Relaxed point defects in Zn3Mg4O7 (C2/m)

Each is one defect in a periodic cell, named by the atoms that it adds and removes. Nearby atoms may have rearranged, and its site needn't be the most stable one. Unless it was free, the lattice is the bulk crystal's, which may come from another functional.

One interstitial H atom (HMg24O42Zn18, charge +1), loosely relaxed in r2SCAN:
85
Lattice="-9.4817 0 -0.0173 -3.8048 6.3406 -6.6295 -3.8048 -6.3406 -6.6295" pbc="T T T"
O -15.142 0 -12.324
Mg -10.526 -0.012 -12.343
O -8.652 0.013 -11.493
Mg -13.257 -0.005 -11.385
H -8.236 -0.163 -10.652
O -6.721 -2.055 -10.464
O -6.703 2.073 -10.455
Zn -11.397 -2.131 -10.437
O -11.413 -0.005 -10.44
Zn -6.373 0.021 -10.362
Zn -11.396 2.121 -10.439
Zn -14.206 -2.149 -9.451
O -9.472 -2.066 -9.486
Zn -14.204 2.148 -9.451
O -9.474 2.073 -9.47
O -14.14 -0.005 -9.433
Zn -9.661 0.012 -9.296
Mg -7.603 -2.102 -8.559
O -7.586 -0.003 -8.617
Mg -7.602 2.097 -8.552
Mg -12.327 -4.233 -8.541
O -7.57 -4.216 -8.535
O -12.291 -2.122 -8.513
Mg -12.353 -0.007 -8.505
O -12.293 2.11 -8.512
Mg -12.326 4.224 -8.541
O -7.571 4.208 -8.531
O -10.476 -4.231 -7.58
Mg -5.691 -4.231 -7.589
Mg -10.436 -2.139 -7.571
O -5.753 -2.107 -7.589
Mg -5.68 -0.007 -7.562
Mg -10.439 2.133 -7.566
O -5.751 2.096 -7.585
O -10.481 4.223 -7.574
Mg -5.694 4.221 -7.595
O -10.525 -0.004 -7.519
O -8.554 -2.103 -6.651
Zn -8.547 -4.221 -6.644
O -3.808 -4.242 -6.632
Zn -3.803 -2.118 -6.627
Zn -8.548 -0.008 -6.608
O -3.812 -0.006 -6.611
Zn -13.283 2.103 -6.647
O -8.556 2.091 -6.646
Zn -8.55 4.212 -6.645
O -3.813 4.227 -6.633
Mg -11.404 -4.23 -5.69
O -6.612 -4.234 -5.707
O -11.353 -2.128 -5.687
Mg -6.675 -2.117 -5.694
Mg -11.418 -0.005 -5.662
O -6.619 -0.01 -5.714
O -11.357 2.123 -5.681
Mg -6.682 2.093 -5.695
Mg -11.409 4.23 -5.685
O -6.612 4.212 -5.708
Mg -4.763 -4.177 -4.755
O -4.796 -2.118 -4.753
O -4.8 2.096 -4.753
Mg -4.771 4.126 -4.775
O -9.526 -4.237 -4.747
Mg -9.5 -2.115 -4.74
O -9.533 -0.005 -4.743
Mg -4.762 -0.009 -4.732
Mg -9.5 2.105 -4.736
O -9.528 4.227 -4.745
O -7.627 -2.121 -3.822
Zn -2.848 -2.121 -3.796
Zn -7.589 -0.007 -3.806
O -2.891 -0.006 -3.803
O -7.625 2.107 -3.82
Zn -2.846 2.112 -3.792
Zn -10.447 -0.005 -2.85
O -10.397 -2.118 -2.832
Zn -5.703 -2.115 -2.841
O -5.662 -0.007 -2.833
O -10.401 2.113 -2.832
Zn -5.702 2.102 -2.838
O -8.482 -0.005 -1.904
Mg -3.792 -0.006 -1.916
Mg -6.605 -0.005 -0.967
O -1.943 -0.005 -0.934
Zn -9.435 -0.01 -0.093
O -4.741 -0.005 -0.015

One interstitial H atom (HMg24O42Zn18, charge -1), loosely relaxed in r2SCAN:
85
Lattice="-9.4817 0 -0.0173 -3.8048 6.3406 -6.6295 -3.8048 -6.3406 -6.6295" pbc="T T T"
O -15.125 -0.01 -12.344
Mg -10.496 -0.013 -12.331
O -8.687 -0.073 -11.413
Mg -13.291 -0.013 -11.389
O -11.438 -0.029 -10.457
O -6.984 1.838 -10.471
Zn -11.419 2.118 -10.452
Zn -11.389 -2.118 -10.448
O -6.689 -2.116 -10.428
Zn -6.689 -0.062 -10.448
Zn -14.227 -2.104 -9.478
O -9.459 -2.129 -9.46
O -14.194 0.005 -9.465
Zn -9.501 -0.001 -9.483
O -9.545 2.117 -9.459
Zn -14.236 2.101 -9.449
O -12.307 -2.113 -8.553
Mg -12.335 -0.001 -8.552
Mg -7.619 2.079 -8.576
O -7.536 4.21 -8.565
Mg -12.308 -4.211 -8.522
O -7.554 -4.222 -8.529
Mg -7.6 -2.115 -8.521
O -7.588 -0.038 -8.47
O -12.333 2.131 -8.529
Mg -12.278 4.286 -8.503
O -10.468 -4.203 -7.583
Mg -5.684 -4.22 -7.579
Mg -10.416 -2.105 -7.601
O -5.739 -2.111 -7.578
O -10.502 0.02 -7.61
Mg -5.692 -0.001 -7.591
Mg -10.44 2.113 -7.605
O -5.749 2.119 -7.599
O -10.466 4.224 -7.577
Mg -5.652 4.264 -7.597
O -13.286 -4.223 -6.662
Zn -8.54 -4.218 -6.667
O -8.549 2.122 -6.662
Zn -8.532 4.213 -6.665
O -8.531 6.293 -6.671
Zn -13.283 -6.332 -6.644
Zn -13.276 -2.114 -6.645
O -8.543 -2.102 -6.631
Zn -8.558 -0.01 -6.638
O -3.814 0.019 -6.645
Zn -3.808 2.123 -6.635
O -3.777 4.227 -6.58
O -11.363 -2.048 -5.818
O -6.607 -4.214 -5.718
Mg -6.675 -2.104 -5.681
Mg -11.405 0.005 -5.707
O -6.59 0.009 -5.693
O -11.343 2.12 -5.707
Mg -6.667 2.109 -5.709
Mg -11.394 4.234 -5.689
O -6.617 4.195 -5.721
Mg -11.421 -4.218 -5.597
O -9.39 -4.307 -4.862
Mg -4.837 -4.264 -4.769
O -4.779 -2.114 -4.754
O -9.517 0.025 -4.797
Mg -9.489 2.117 -4.76
O -4.791 2.117 -4.757
O -9.534 4.215 -4.76
Mg -9.554 -2.125 -4.671
Mg -4.752 -0.002 -4.745
Mg -4.773 4.218 -4.744
H -11.055 -3.216 -3.894
O -7.617 -2.092 -3.821
Zn -2.83 -2.141 -3.799
Zn -7.6 0.004 -3.797
O -2.894 0.004 -3.834
O -7.625 2.119 -3.838
Zn -2.86 2.105 -3.809
Zn -5.691 -2.115 -2.855
O -5.634 0.004 -2.835
Zn -10.406 0.088 -2.826
O -10.393 2.119 -2.842
Zn -5.703 2.108 -2.844
O -10.225 -1.801 -2.638
Mg -3.77 -0.008 -1.92
O -8.398 0.078 -1.856
Mg -6.59 0.028 -0.952
O -1.969 0.044 -0.91

One interstitial H atom (HMg24O42Zn18, atomic moments summing to 0.9 μB), loosely relaxed in r2SCAN:
85
Lattice="-9.4817 0 -0.0173 -3.8048 6.3406 -6.6295 -3.8048 -6.3406 -6.6295" pbc="T T T"
O -15.136 -0.008 -12.345
Mg -10.481 -0.012 -12.327
Mg -13.296 -0.014 -11.386
O -8.637 -0.033 -11.402
O -11.434 -0.011 -10.456
Zn -6.675 -0.041 -10.452
O -6.858 1.951 -10.496
Zn -11.386 -2.118 -10.447
O -6.69 -2.114 -10.442
Zn -11.384 2.113 -10.45
Zn -14.232 -2.117 -9.484
O -9.462 -2.12 -9.464
O -14.189 -0.01 -9.463
Zn -9.498 -0.004 -9.479
O -9.491 2.113 -9.467
Zn -14.144 2.034 -9.41
Mg -7.596 2.099 -8.566
O -7.543 4.224 -8.559
Mg -12.321 -4.221 -8.538
O -7.562 -4.223 -8.528
O -12.296 -2.118 -8.534
Mg -7.599 -2.117 -8.532
Mg -12.315 -0.023 -8.542
O -7.569 -0.019 -8.508
O -12.295 2.116 -8.527
Mg -12.285 4.258 -8.52
O -10.476 -4.22 -7.576
Mg -5.69 -4.223 -7.591
Mg -10.417 -2.118 -7.594
O -5.745 -2.113 -7.581
O -10.486 -0.003 -7.59
Mg -5.691 -0.01 -7.589
Mg -10.421 2.106 -7.603
O -5.735 2.116 -7.605
O -10.465 4.223 -7.582
Mg -5.666 4.246 -7.604
O -13.294 -4.224 -6.665
Zn -13.287 -2.116 -6.664
O -13.287 0.007 -6.658
O -8.542 2.121 -6.661
Zn -8.536 4.222 -6.653
Zn -8.548 -4.224 -6.644
O -8.546 -2.114 -6.634
Zn -8.547 -0.002 -6.642
Zn -13.274 2.12 -6.638
O -13.268 4.226 -6.634
Mg -11.42 -4.234 -5.671
O -6.618 -4.224 -5.713
O -11.356 -2.092 -5.731
Mg -6.673 -2.105 -5.691
Mg -11.4 0.012 -5.702
O -6.602 0.009 -5.704
O -11.34 2.12 -5.71
Mg -6.668 2.117 -5.706
Mg -11.394 4.232 -5.694
O -6.61 4.214 -5.721
Mg -4.811 -4.25 -4.771
O -9.489 -4.25 -4.776
O -4.798 -2.108 -4.766
O -9.522 0.017 -4.778
Mg -4.77 0.022 -4.752
Mg -9.489 2.117 -4.757
O -4.792 2.122 -4.766
O -9.525 4.22 -4.761
Mg -9.505 -2.104 -4.719
Mg -4.765 4.225 -4.749
O -7.612 -2.106 -3.824
Zn -2.946 -2.043 -3.845
Zn -7.594 0.007 -3.807
O -2.9 0.019 -3.831
O -7.623 2.117 -3.83
Zn -2.854 2.122 -3.805
H -11.197 -3.181 -3.673
Zn -5.705 -2.112 -2.847
O -5.65 0.004 -2.837
Zn -10.42 0.053 -2.836
O -10.396 2.117 -2.845
Zn -5.698 2.114 -2.847
O -10.271 -1.931 -2.742
O -8.452 0.036 -1.882
Mg -3.787 0.01 -1.911
Mg -6.607 0.011 -0.964
O -1.955 0.022 -0.937
Zn -9.481 0.003 -0.021
O -4.735 -0.013 -0.024
